Relaxed crystal structures

Al7BN8 (Cm), relaxed in HSE06:
{"group": "Cm", "cell": {"a": 9.742, "b": 6.083, "c": 7.169, "beta": 132.65}, "sites": [["Al", "2a", 0, 0, 0], ["Al", "2a", 0.0956, 0, 0.6773], ["Al", "2a", 0.5165, 0, 0.0039], ["Al", "4b", 0.2642, 0.2519, 0.5117], ["Al", "4b", 0.3427, 0.2444, 0.1728], ["B", "2a", 0.5891, 0, 0.6738], ["N", "2a", 0.324, 0, 0.0039], ["N", "2a", 0.4208, 0, 0.6709], ["N", "2a", 0.7932, 0, 0.9759], ["N", "2a", 0.9059, 0, 0.6751], ["N", "4b", 0.073, 0.2717, 0.5229], ["N", "4b", 0.1506, 0.2456, 0.1745]]}

BN (Amm2), relaxed in HSE06:
{"group": "Amm2", "cell": {"a": 2.494, "b": 6.043, "c": 6.299}, "sites": [["B", "2a", 0, 0, 0.077], ["N", "2b", 0.5, 0, 0.9288], ["N", "4d", 0, 0.21, 0.2153], ["B", "4e", 0.5, 0.2984, 0.284]]}

B3O3N (R32), relaxed in HSE06:
{"group": "R32", "cell": {"a": 8.136, "c": 3.655}, "sites": [["N", "3a", 0, 0, 0], ["B", "9d", 0.1777, 0, 0], ["O", "9e", 0.4779, 0, 0.5]]}

B12O15N2 (R32), relaxed in HSE06:
{"group": "R32", "cell": {"a": 12.18, "c": 9.633}, "sites": [["N", "3a", 0, 0, 0], ["N", "3b", 0, 0, 0.5], ["B", "9d", 0.1189, 0, 0], ["B", "9e", 0.1182, 0, 0.5], ["B", "18f", 0.2349, 0.8964, 0.5514], ["O", "18f", 0.1274, 0.9055, 0.0671], ["O", "18f", 0.1233, 0.8969, 0.5494], ["O", "9e", 0.3434, 0, 0.5]]}

B21O24N5 (R32), relaxed in HSE06:
{"group": "R32", "cell": {"a": 16.241, "c": 12.022}, "sites": [["N", "3a", 0, 0, 0], ["N", "3b", 0, 0, 0.5], ["N", "9e", 0.2582, 0, 0.5], ["B", "9d", 0.0892, 0, 0], ["B", "9e", 0.0888, 0, 0.5], ["B", "9e", 0.3458, 0, 0.5], ["B", "18f", 0.1729, 0.9176, 0.5366], ["B", "18f", 0.2624, 0.8411, 0.5729], ["O", "18f", 0.0967, 0.9313, 0.0575], ["O", "18f", 0.0911, 0.9214, 0.5386], ["O", "18f", 0.1771, 0.8392, 0.5689], ["O", "18f", 0.3462, 0.9205, 0.5376]]}

B18O21N4 (R32), relaxed in HSE06:
{"group": "R32", "cell": {"a": 23.932, "c": 11.193}, "sites": [["N", "3a", 0, 0, 0], ["N", "9d", 0.1754, 0, 0], ["B", "9d", 0.0602, 0, 0], ["B", "9d", 0.235, 0, 0], ["B", "18f", 0.1711, 0.0512, 0.0567], ["B", "18f", 0.2814, 0.0976, 0.1121], ["O", "18f", 0.1135, 0.0499, 0.0547], ["O", "18f", 0.2248, 0.0991, 0.1116], ["O", "18f", 0.2871, 0.0493, 0.056], ["O", "9e", 0.4799, 0, 0.5]]}

B3O3N (R32), relaxed in HSE06:
{"group": "R32", "cell": {"a": 20.351, "c": 14.117}, "sites": [["N", "3a", 0, 0, 0], ["N", "3b", 0, 0, 0.5], ["N", "9e", 0.2051, 0, 0.5], ["N", "18f", 0.276, 0.9339, 0.5279], ["B", "9d", 0.0712, 0, 0], ["B", "9e", 0.0709, 0, 0.5], ["B", "9e", 0.2744, 0, 0.5], ["B", "18f", 0.1374, 0.9332, 0.5302], ["B", "18f", 0.2062, 0.8674, 0.555], ["B", "18f", 0.2784, 0.8068, 0.5852], ["B", "18f", 0.3469, 0.9353, 0.5281], ["O", "18f", 0.0777, 0.9463, 0.0509], ["O", "18f", 0.0723, 0.9369, 0.5327], ["O", "18f", 0.1397, 0.8693, 0.5558], ["O", "18f", 0.2098, 0.8044, 0.5796], ["O", "18f", 0.346, 0.8708, 0.5582], ["O", "9e", 0.4122, 0, 0.5]]}

B17O21N3 (C2), relaxed in HSE06:
{"group": "C2", "cell": {"a": 9.06, "b": 16.337, "c": 10.025, "beta": 98.06}, "sites": [["N", "2a", 0, 0.0011, 0], ["N", "2b", 0, 0.5, 0.5], ["N", "2b", 0, 0.7567, 0.5], ["B", "2a", 0, 0.0893, 0], ["B", "4c", 0.0172, 0.2157, 0.1195], ["B", "4c", 0.9429, 0.9563, 0.1064], ["B", "2b", 0, 0.5884, 0.5], ["B", "2b", 0, 0.8437, 0.5], ["B", "4c", -0.0028, 0.713, 0.6232], ["B", "4c", -0.002, 0.8403, 0.7381], ["B", "4c", 0.9396, 0.4565, 0.6051], ["B", "4c", 0.9225, 0.3353, 0.7337], ["B", "4c", 0.7712, 0.4511, 0.7668], ["O", "2a", 0, 0.2579, 0], ["O", "4c", 0.0146, 0.132, 0.1195], ["O", "4c", 0.0334, 0.257, 0.238], ["O", "4c", 1.0038, 0.8819, 0.1454], ["O", "4c", 0.8288, 0.9886, 0.1654], ["O", "4c", 0.0003, 0.6296, 0.6199], ["O", "4c", -0.0067, 0.7563, 0.7393], ["O", "4c", 0.0003, 0.8839, 0.6196], ["O", "4c", 0.9852, 0.3779, 0.6387], ["O", "4c", 0.8353, 0.4931, 0.6722], ["O", "4c", 0.8122, 0.3708, 0.7953]]}

B21O24N5 (C2), relaxed in HSE06:
{"group": "C2", "cell": {"a": 10.031, "b": 16.391, "c": 12.989, "beta": 111.98}, "sites": [["N", "2a", 0, 0.0382, 0], ["N", "4c", 0.2577, 0.9, 0.8751], ["N", "2b", 0, 0.5, 0.5], ["N", "2b", 0, 0.7563, 0.5], ["B", "2a", 0, 0.1265, 0], ["B", "4c", 0.0946, 0.9929, 0.9604], ["B", "4c", 0.3387, 0.8513, 0.8289], ["B", "4c", 0.2141, 0.867, 0.9595], ["B", "4c", 0.2194, 0.9818, 0.8366], ["B", "4c", 0.3359, 0.7439, 0.9527], ["B", "4c", 0.3373, 0.9624, 0.7096], ["B", "2b", 0, 0.588, 0.5], ["B", "2b", 0, 0.8431, 0.5], ["B", "4c", 0.1248, 0.7126, 0.5023], ["B", "4c", 0.2418, 0.8398, 0.5074], ["B", "4c", 0.0896, 0.4567, 0.4529], ["O", "4c", 0.1228, 0.1675, 0.0093], ["O", "4c", 0.1374, 0.9157, 1.0022], ["O", "4c", 0.1393, 1.0262, 0.8813], ["O", "4c", 0.2517, 0.7886, 0.9944], ["O", "4c", 0.2638, 1.0114, 0.7563], ["O", "4c", 0.3782, 0.7745, 0.8703], ["O", "4c", 0.3745, 0.8829, 0.7454], ["O", "4c", 0.3793, 0.9934, 0.6303], ["O", "4c", 0.1212, 0.6295, 0.5032], ["O", "4c", 0.242, 0.7561, 0.5043], ["O", "4c", 0.1221, 0.8832, 0.5056], ["O", "4c", 0.3588, 0.8811, 0.5082]]}

B21O24N5 (P312), relaxed in HSE06:
{"group": "P312", "cell": {"a": 14.303, "c": 7.297}, "sites": [["N", "1a", 0, 0, 0], ["N", "1d", "1/3", "2/3", 0.5], ["N", "3j", 0.1693, 0.8307, 0], ["B", "3j", 0.0581, 0.9419, 0], ["B", "3j", 0.2268, 0.7732, 0], ["B", "3k", 0.3921, 0.6079, 0.5], ["B", "6l", 0.1852, 0.9043, 0.145], ["B", "6l", 0.2932, 0.8449, 0.2961], ["O", "6l", 0.1361, 0.965, 0.1318], ["O", "6l", 0.2485, 0.9104, 0.2904], ["O", "6l", 0.2881, 0.7817, 0.1494], ["O", "6l", 0.3461, 0.8444, 0.4493]]}
